Relaxed structures: P3221 SiO2(10-10) on R-3m NaHF2(11-20)

2 cells of SiO2(10-10) on 2 of NaHF2(11-20), with [1-210] along [1-10-1]; the film is strained by +3.0% and −1.6% in the plane and −0.2% along its normal. The learned potential PET-MAD placed the film on the substrate, for up to three pairs of terminations. DFT then relaxed up to 6 Å on each side of the interface, with the rest of the substrate held and the rest of the film rigid, and the same atoms of each slab alone.

The interface (44 F, 22 H, 22 Na, 60 O and 30 Si atoms), relaxed in r2SCAN+rVV10:
178
Lattice="4.9676 0 0 0.4247 10.7129 0 0 0 53.76" pbc="T T F"
F 0.366 2.129 7.143
H 1.356 2.683 7.126
F 2.341 3.236 7.144
F 3.062 7.485 7.143
H 4.052 8.039 7.126
F 5.037 8.593 7.144
Na 0.006 0.004 7.246
Na 2.702 5.361 7.246
Na 3.838 2.681 8.767
Na 1.566 8.038 8.767
H 2.486 0.004 8.887
F 3.524 0.451 8.87
F 4.147 4.914 8.874
H 0.215 5.361 8.887
F 1.253 5.807 8.87
F 1.875 10.27 8.874
F 0.301 2.251 10.53
H 1.35 2.681 10.527
F 2.401 3.107 10.527
F 2.997 7.608 10.53
H 4.046 8.037 10.527
F 5.097 8.463 10.527
Na 0 0 10.573
Na 2.696 5.357 10.573
H 2.484 0 12.259
F 3.53 0.444 12.259
Na 3.832 2.678 12.259
F 4.134 4.913 12.259
H 0.212 5.356 12.259
F 1.258 5.8 12.259
Na 1.56 8.035 12.259
F 1.863 10.269 12.259
Na 0 0 13.939
F 0.302 2.235 13.939
H 1.348 2.678 13.939
F 2.394 3.122 13.939
Na 2.696 5.356 13.939
F 2.998 7.591 13.939
H 4.044 8.035 13.939
F 5.09 8.478 13.939
H 2.484 0 15.618
F 3.53 0.444 15.618
Na 3.832 2.678 15.618
F 4.134 4.913 15.618
H 0.212 5.356 15.618
F 1.258 5.8 15.618
Na 1.56 8.035 15.618
F 1.863 10.269 15.618
Na 0 0 17.298
F 0.302 2.235 17.298
H 1.348 2.678 17.298
F 2.394 3.122 17.298
Na 2.696 5.356 17.298
F 2.998 7.591 17.298
H 4.044 8.035 17.298
F 5.09 8.478 17.298
H 2.484 0 18.977
F 3.53 0.444 18.977
Na 3.832 2.678 18.977
F 4.134 4.913 18.977
H 0.212 5.356 18.977
F 1.258 5.8 18.977
Na 1.56 8.035 18.977
F 1.863 10.269 18.977
F 3.193 7.572 20.457
H 4.19 8.055 20.573
F 2.412 3.067 20.7
Na 2.72 5.313 20.675
F 5.193 8.602 20.711
Na 4.876 0.125 20.753
F 0.265 2.31 20.79
H 1.369 2.703 20.762
Na 1.923 8.295 22.107
F 1.371 6.195 22.245
F 4.35 5.096 22.253
H 0.353 5.609 22.255
H 2.239 0.121 22.609
F 3.29 0.415 22.56
Na 3.881 2.783 22.596
F 1.539 10.423 22.619
F 2.287 3.777 23.672
Na 2.928 5.895 23.815
F 3.212 8.206 23.85
Na 4.836 9.777 24.102
F 4.62 1.978 24.858
H 1.918 3.607 24.901
H 2.426 8.819 24.89
F 5.042 6.785 25.094
O 1.83 9.318 25.548
O 1.646 3.561 25.934
O 3.43 0.222 26.172
Si 4.514 1.426 26.345
O 2.986 5.839 26.269
Si 4.437 6.505 26.541
Si 2.418 10.325 26.66
O 0.93 0.8 26.827
Si 1.891 4.774 26.916
O 0.511 5.55 27.279
O 4.321 7.889 27.344
O 4.111 2.561 27.384
O 2.612 9.656 28.132
O 2.454 4.318 28.365
Si 3.366 3.04 28.726
Si 3.53 8.431 28.656
O 2.442 1.822 29.237
O 2.606 7.229 29.22
O 4.444 3.528 29.831
O 4.595 8.944 29.765
O 0.366 0.549 30.342
O 0.569 5.921 30.356
Si 1.837 1.182 30.586
Si 2.047 6.541 30.577
Si 4.517 4.769 30.878
Si 4.729 10.126 30.878
O 2.829 0.02 31.091
O 3.041 5.376 31.091
O 1.825 2.346 31.7
O 2.037 7.703 31.7
O 5.027 4.203 32.299
O 5.24 9.559 32.299
Si 0.938 2.978 32.883
Si 1.151 8.334 32.883
O 4.899 1.836 33.433
O 5.111 7.192 33.433
O 1.932 3.552 34.022
O 2.145 8.908 34.022
O 2.845 0.556 34.556
O 3.058 5.912 34.556
Si 4.32 1.185 34.791
Si 4.532 6.541 34.791
Si 2.033 4.769 35.089
Si 2.246 10.126 35.089
O 0.345 0.02 35.302
O 0.557 5.376 35.302
O 4.309 2.346 35.91
O 4.521 7.703 35.91
O 2.544 4.203 36.51
O 2.756 9.559 36.51
Si 3.422 2.978 37.093
Si 3.635 8.334 37.093
O 2.415 1.836 37.644
O 2.628 7.192 37.644
O 4.416 3.552 38.233
O 4.628 8.908 38.233
O 0.362 0.556 38.767
O 0.574 5.912 38.767
Si 1.836 1.185 39.002
Si 2.048 6.541 39.002
Si 4.517 4.769 39.3
Si 4.729 10.126 39.3
O 2.829 0.02 39.513
O 3.041 5.376 39.513
O 1.825 2.346 40.121
O 2.037 7.703 40.121
O 5.041 4.217 40.723
O 5.253 9.573 40.723
Si 0.942 2.985 41.302
Si 1.154 8.341 41.302
O 4.891 1.876 41.889
O 5.104 7.232 41.889
O 1.946 3.528 42.447
O 2.158 8.885 42.447
O 2.885 0.514 42.947
O 3.098 5.871 42.947
Si 4.337 1.172 43.227
Si 4.549 6.528 43.227
Si 2.065 4.755 43.499
Si 2.277 10.112 43.499
O 0.398 0.04 43.716
O 0.61 5.396 43.716
O 4.211 2.286 44.398
O 4.423 7.642 44.398
O 2.562 4.178 44.924
O 2.774 9.535 44.924
Si 3.092 2.76 45.458
Si 3.304 8.117 45.458
O 2.561 1.992 46.639
O 2.774 7.348 46.639

The slab of R-3m NaHF2(11-20) alone (44 F, 22 H and 22 Na atoms), relaxed in r2SCAN+rVV10:
88
Lattice="4.9676 0 0 0.4247 10.7129 0 0 0 30.24" pbc="T T F"
F 0.366 2.129 6.646
H 1.356 2.683 6.629
F 2.341 3.236 6.648
F 3.062 7.485 6.646
H 4.052 8.039 6.629
F 5.037 8.593 6.648
Na 0.006 0.004 6.749
Na 2.702 5.361 6.749
Na 3.838 2.681 8.27
Na 1.566 8.038 8.27
H 2.486 0.004 8.39
F 3.524 0.451 8.374
F 4.147 4.914 8.377
H 0.215 5.361 8.39
F 1.253 5.807 8.374
F 1.875 10.27 8.377
F 0.301 2.251 10.033
H 1.35 2.681 10.03
F 2.401 3.107 10.03
F 2.997 7.608 10.033
H 4.046 8.037 10.03
F 5.097 8.463 10.03
Na 0 0 10.076
Na 2.696 5.357 10.076
H 2.484 0 11.762
F 3.53 0.444 11.762
Na 3.832 2.678 11.762
F 4.134 4.913 11.762
H 0.212 5.356 11.762
F 1.258 5.8 11.762
Na 1.56 8.035 11.762
F 1.863 10.269 11.762
Na 0 0 13.442
F 0.302 2.235 13.442
H 1.348 2.678 13.442
F 2.394 3.122 13.442
Na 2.696 5.356 13.442
F 2.998 7.591 13.442
H 4.044 8.035 13.442
F 5.09 8.478 13.442
H 2.484 0 15.122
F 3.53 0.444 15.122
Na 3.832 2.678 15.122
F 4.134 4.913 15.122
H 0.212 5.356 15.122
F 1.258 5.8 15.122
Na 1.56 8.035 15.122
F 1.863 10.269 15.122
Na 0 0 16.801
F 0.302 2.235 16.801
H 1.348 2.678 16.801
F 2.394 3.122 16.801
Na 2.696 5.356 16.801
F 2.998 7.591 16.801
H 4.044 8.035 16.801
F 5.09 8.478 16.801
H 2.484 0 18.481
F 3.53 0.444 18.481
Na 3.832 2.678 18.481
F 4.134 4.913 18.481
H 0.212 5.356 18.481
F 1.258 5.8 18.481
Na 1.56 8.035 18.481
F 1.863 10.269 18.481
F 0.297 2.249 20.211
H 1.348 2.676 20.214
F 2.397 3.105 20.212
Na 2.695 5.354 20.169
F 2.994 7.605 20.211
H 4.044 8.031 20.213
F 5.093 8.461 20.211
Na 5.391 10.711 20.169
F 3.522 0.444 21.873
F 4.142 4.91 21.87
H 0.214 5.353 21.856
F 1.25 5.8 21.873
F 1.871 10.266 21.87
H 2.91 10.71 21.858
Na 3.832 2.676 21.973
Na 1.56 8.032 21.971
Na 2.696 5.353 23.497
Na 0.426 10.709 23.497
F 0.36 2.123 23.592
H 1.348 2.674 23.611
F 2.335 3.229 23.594
F 3.056 7.48 23.592
H 4.045 8.03 23.61
F 5.032 8.585 23.593

The strained slab of P3221 SiO2(10-10) alone (60 O and 30 Si atoms), relaxed in r2SCAN+rVV10:
90
Lattice="4.9676 0 0 0.4247 10.7129 0 0 0 35.84" pbc="T T F"
O 3.019 9.24 7.18
O 2.903 5.179 7.895
O 4.29 0.56 8.002
O 1.377 2.682 7.955
Si 3.435 10.177 8.304
Si 1.836 4.089 8.531
Si 0.567 1.32 8.644
O 1.831 0.447 9.012
O 0.49 4.839 8.967
Si 3.985 5.431 9.104
O 3.813 9.403 9.765
O 3 4.05 9.901
O 4.226 6.79 9.879
O 4.839 2.074 9.95
Si 3.797 8.174 10.744
Si 3.719 2.769 10.815
O 2.499 1.899 11.376
O 2.465 7.437 11.38
O 4.5 3.567 11.96
O 4.64 8.792 12.039
O 0.39 0.564 12.455
O 0.609 5.897 12.457
Si 1.865 1.202 12.703
Si 2.058 6.593 12.694
Si 4.534 4.782 13.006
Si 4.747 10.139 13.006
O 2.846 0.033 13.219
O 3.058 5.389 13.219
O 1.842 2.359 13.828
O 2.054 7.716 13.828
O 5.045 4.216 14.427
O 5.257 9.572 14.427
Si 0.955 2.991 15.011
Si 1.168 8.347 15.011
O 4.916 1.849 15.561
O 5.128 7.205 15.561
O 1.949 3.565 16.15
O 2.162 8.921 16.15
O 2.863 0.569 16.684
O 3.075 5.925 16.684
Si 4.337 1.198 16.92
Si 4.549 6.554 16.92
Si 2.05 4.782 17.217
Si 2.263 10.139 17.217
O 0.362 0.033 17.43
O 0.575 5.389 17.43
O 4.326 2.359 18.039
O 4.538 7.716 18.039
O 2.561 4.216 18.638
O 2.773 9.572 18.638
Si 3.439 2.991 19.222
Si 3.652 8.347 19.222
O 2.432 1.849 19.772
O 2.645 7.205 19.772
O 4.433 3.565 20.361
O 4.646 8.921 20.361
O 0.379 0.569 20.895
O 0.591 5.925 20.895
Si 1.853 1.198 21.13
Si 2.066 6.554 21.13
Si 4.534 4.782 21.428
Si 4.747 10.139 21.428
O 2.846 0.033 21.641
O 3.058 5.389 21.641
O 1.842 2.359 22.249
O 2.054 7.716 22.249
O 5.058 4.23 22.851
O 5.27 9.587 22.851
Si 0.959 2.998 23.43
Si 1.171 8.354 23.43
O 4.908 1.889 24.017
O 5.121 7.245 24.017
O 1.963 3.541 24.575
O 2.175 8.898 24.575
O 2.903 0.527 25.075
O 3.115 5.884 25.075
Si 4.354 1.185 25.355
Si 4.566 6.541 25.355
Si 2.082 4.768 25.627
Si 2.294 10.125 25.627
O 0.415 0.053 25.844
O 0.627 5.409 25.844
O 4.228 2.299 26.526
O 4.44 7.655 26.526
O 2.579 4.191 27.053
O 2.791 9.548 27.053
Si 3.109 2.773 27.586
Si 3.321 8.13 27.586
O 2.578 2.005 28.767
O 2.791 7.361 28.767

The interface (44 F, 22 H, 22 Na, 60 O and 30 Si atoms), relaxed in r2SCAN+rVV10:
178
Lattice="4.9676 0 0 0.4247 10.7129 0 0 0 51.84" pbc="T T F"
F 0.366 2.129 6.612
H 1.356 2.683 6.595
F 2.341 3.236 6.614
F 3.062 7.485 6.612
H 4.052 8.039 6.595
F 5.037 8.593 6.614
Na 0.006 0.004 6.716
Na 2.702 5.361 6.716
Na 3.838 2.681 8.236
Na 1.566 8.038 8.236
F 3.524 0.451 8.34
F 4.147 4.914 8.344
F 1.253 5.807 8.34
F 1.875 10.27 8.344
H 2.486 0.004 8.357
H 0.215 5.361 8.357
Na 0 0 10.043
F 0.301 2.251 9.999
H 1.35 2.681 9.997
F 2.401 3.107 9.996
Na 2.696 5.357 10.043
F 2.997 7.608 9.999
H 4.046 8.037 9.997
F 5.097 8.463 9.996
H 2.484 0 11.729
F 3.53 0.444 11.729
Na 3.832 2.678 11.729
F 4.134 4.913 11.729
H 0.212 5.356 11.729
F 1.258 5.8 11.729
Na 1.56 8.035 11.729
F 1.863 10.269 11.729
Na 0 0 13.409
F 0.302 2.235 13.409
H 1.348 2.678 13.409
F 2.394 3.122 13.409
Na 2.696 5.356 13.409
F 2.998 7.591 13.409
H 4.044 8.035 13.409
F 5.09 8.478 13.409
H 2.484 0 15.088
F 3.53 0.444 15.088
Na 3.832 2.678 15.088
F 4.134 4.913 15.088
H 0.212 5.356 15.088
F 1.258 5.8 15.088
Na 1.56 8.035 15.088
F 1.863 10.269 15.088
Na 0 0 16.768
F 0.302 2.235 16.768
H 1.348 2.678 16.768
F 2.394 3.122 16.768
Na 2.696 5.356 16.768
F 2.998 7.591 16.768
H 4.044 8.035 16.768
F 5.09 8.478 16.768
H 2.484 0 18.447
F 3.53 0.444 18.447
Na 3.832 2.678 18.447
F 4.134 4.913 18.447
H 0.212 5.356 18.447
F 1.258 5.8 18.447
Na 1.56 8.035 18.447
F 1.863 10.269 18.447
F 2.417 3.091 20.1
Na 2.72 5.364 20.136
F 2.99 7.642 20.109
Na 4.94 0.004 20.175
F 0.321 2.199 20.188
H 1.405 2.665 20.16
H 4.013 8.041 20.184
F 5.095 8.494 20.233
F 4.235 4.892 21.688
H 0.343 5.321 21.77
Na 3.963 2.737 21.924
F 1.351 5.773 21.858
Na 1.537 7.98 21.902
H 2.38 0.034 22.007
F 3.455 0.481 22.029
F 1.78 10.298 22.015
F 1.805 3.151 22.722
F 3.295 7.424 23.035
H 1.683 2.53 23.423
Na 3.017 5.163 23.548
H 4.136 7.878 23.561
Na 5.172 10.434 23.643
O 5.117 8.316 24.172
F 0.995 1.459 24.398
O 4.118 3.312 24.405
F 1.45 6.154 24.767
Si 4.868 2.313 25.32
Si 0.519 7.31 25.343
O 3.974 1.032 25.848
O 4.19 6.493 25.895
O 0.896 2.811 26.506
O 1.342 8.016 26.548
O 2.306 5.01 27.031
O 2.401 10.412 26.982
Si 3.433 0.37 27.223
Si 3.689 5.801 27.271
Si 1.176 3.99 27.573
Si 1.375 9.288 27.553
O 4.864 9.908 27.671
O 4.772 4.766 27.848
O 3.395 1.499 28.376
O 3.559 6.964 28.372
O 1.65 3.37 28.983
O 1.82 8.794 29.025
Si 2.516 2.142 29.567
Si 2.69 7.546 29.584
O 1.502 1.01 30.123
O 1.701 6.386 30.123
O 3.502 2.724 30.711
O 3.714 8.081 30.711
O 4.627 5.085 31.245
O 4.84 10.441 31.245
Si 0.922 0.357 31.481
Si 1.134 5.714 31.481
Si 3.603 3.942 31.778
Si 3.815 9.299 31.778
O 2.127 4.549 31.991
O 2.339 9.905 31.991
O 0.91 1.519 32.6
O 1.123 6.875 32.6
O 4.113 3.375 33.199
O 4.325 8.732 33.199
Si 4.992 2.151 33.783
Si 5.204 7.507 33.783
O 3.985 1.009 34.333
O 4.197 6.365 34.333
O 1.018 2.724 34.922
O 1.23 8.081 34.922
O 2.143 5.085 35.456
O 2.356 10.441 35.456
Si 3.405 0.357 35.691
Si 3.618 5.714 35.691
Si 1.119 3.942 35.989
Si 1.331 9.299 35.989
O 4.611 4.549 36.202
O 4.823 9.905 36.202
O 3.394 1.519 36.81
O 3.607 6.875 36.81
O 1.629 3.375 37.41
O 1.842 8.732 37.41
Si 2.508 2.151 37.993
Si 2.72 7.507 37.993
O 1.501 1.009 38.544
O 1.713 6.365 38.544
O 3.502 2.724 39.133
O 3.714 8.081 39.133
O 4.627 5.085 39.667
O 4.84 10.441 39.667
Si 0.922 0.357 39.902
Si 1.134 5.714 39.902
Si 3.6 3.936 40.2
Si 3.812 9.292 40.2
O 2.13 4.558 40.425
O 2.343 9.914 40.425
O 0.929 1.539 41.011
O 1.142 6.895 41.011
O 4.059 3.312 41.613
O 4.271 8.668 41.613
Si 5.004 2.151 42.206
Si 5.216 7.507 42.206
O 4.247 0.92 42.892
O 4.46 6.276 42.892
O 1.025 2.897 43.279
O 1.237 8.254 43.279
O 2.773 4.724 44.078
O 2.985 10.081 44.078
Si 1.346 4.125 44.206
Si 1.558 9.482 44.206
Si 3.688 0.567 44.423
Si 3.901 5.923 44.423
O 0.212 4.914 44.953
O 0.424 10.271 44.953
O 3.203 1.768 45.241
O 3.415 7.125 45.241

The strained slab of P3221 SiO2(10-10) alone (60 O and 30 Si atoms), relaxed in r2SCAN+rVV10:
90
Lattice="4.9676 0 0 0.4247 10.7129 0 0 0 34.56" pbc="T T F"
O 4.136 3.64 7.217
O 4.346 8.997 7.219
Si 4.686 2.537 8.088
Si 4.898 7.894 8.089
O 4.004 1.125 8.406
O 4.216 6.481 8.406
O 1.02 2.712 9.046
O 1.232 8.068 9.046
O 2.231 5.074 9.507
O 2.443 10.43 9.507
Si 3.462 0.391 9.74
Si 3.674 5.747 9.74
Si 1.194 3.978 10.066
Si 1.407 9.335 10.066
O 4.698 4.618 10.261
O 4.91 9.974 10.262
O 3.397 1.531 10.892
O 3.609 6.887 10.892
O 1.675 3.419 11.5
O 1.887 8.775 11.5
Si 2.519 2.167 12.08
Si 2.731 7.524 12.08
O 1.5 1.038 12.636
O 1.712 6.395 12.636
O 3.508 2.741 13.224
O 3.72 8.097 13.224
O 4.633 5.101 13.758
O 4.846 10.458 13.758
Si 0.928 0.374 13.993
Si 1.14 5.73 13.993
Si 3.609 3.959 14.291
Si 3.821 9.315 14.291
O 2.133 4.566 14.504
O 2.345 9.922 14.504
O 0.917 1.536 15.113
O 1.129 6.892 15.113
O 4.119 3.392 15.712
O 4.332 8.748 15.712
Si 4.998 2.167 16.295
Si 5.21 7.524 16.295
O 3.991 1.025 16.846
O 4.203 6.382 16.846
O 1.024 2.741 17.435
O 1.236 8.097 17.435
O 2.15 5.101 17.969
O 2.362 10.458 17.969
Si 3.412 0.374 18.204
Si 3.624 5.73 18.204
Si 1.125 3.959 18.502
Si 1.337 9.315 18.502
O 4.617 4.566 18.714
O 4.829 9.922 18.714
O 3.4 1.536 19.323
O 3.613 6.892 19.323
O 1.635 3.392 19.922
O 1.848 8.748 19.922
Si 2.514 2.167 20.506
Si 2.726 7.524 20.506
O 1.507 1.025 21.056
O 1.719 6.382 21.056
O 3.508 2.741 21.646
O 3.72 8.097 21.646
O 4.633 5.101 22.18
O 4.846 10.458 22.18
Si 0.928 0.374 22.415
Si 1.14 5.73 22.415
Si 3.606 3.952 22.713
Si 3.818 9.309 22.713
O 2.136 4.575 22.938
O 2.349 9.931 22.938
O 0.935 1.555 23.524
O 1.148 6.912 23.524
O 4.065 3.328 24.126
O 4.277 8.684 24.126
Si 5.01 2.167 24.718
Si 5.223 7.524 24.718
O 4.254 0.936 25.405
O 4.466 6.293 25.405
O 1.031 2.914 25.792
O 1.243 8.271 25.792
O 2.779 4.741 26.591
O 2.991 10.097 26.591
Si 1.352 4.142 26.719
Si 1.564 9.498 26.719
Si 3.694 0.583 26.936
Si 3.907 5.94 26.936
O 0.218 4.931 27.466
O 0.43 10.287 27.466
O 3.209 1.785 27.754
O 3.421 7.141 27.754
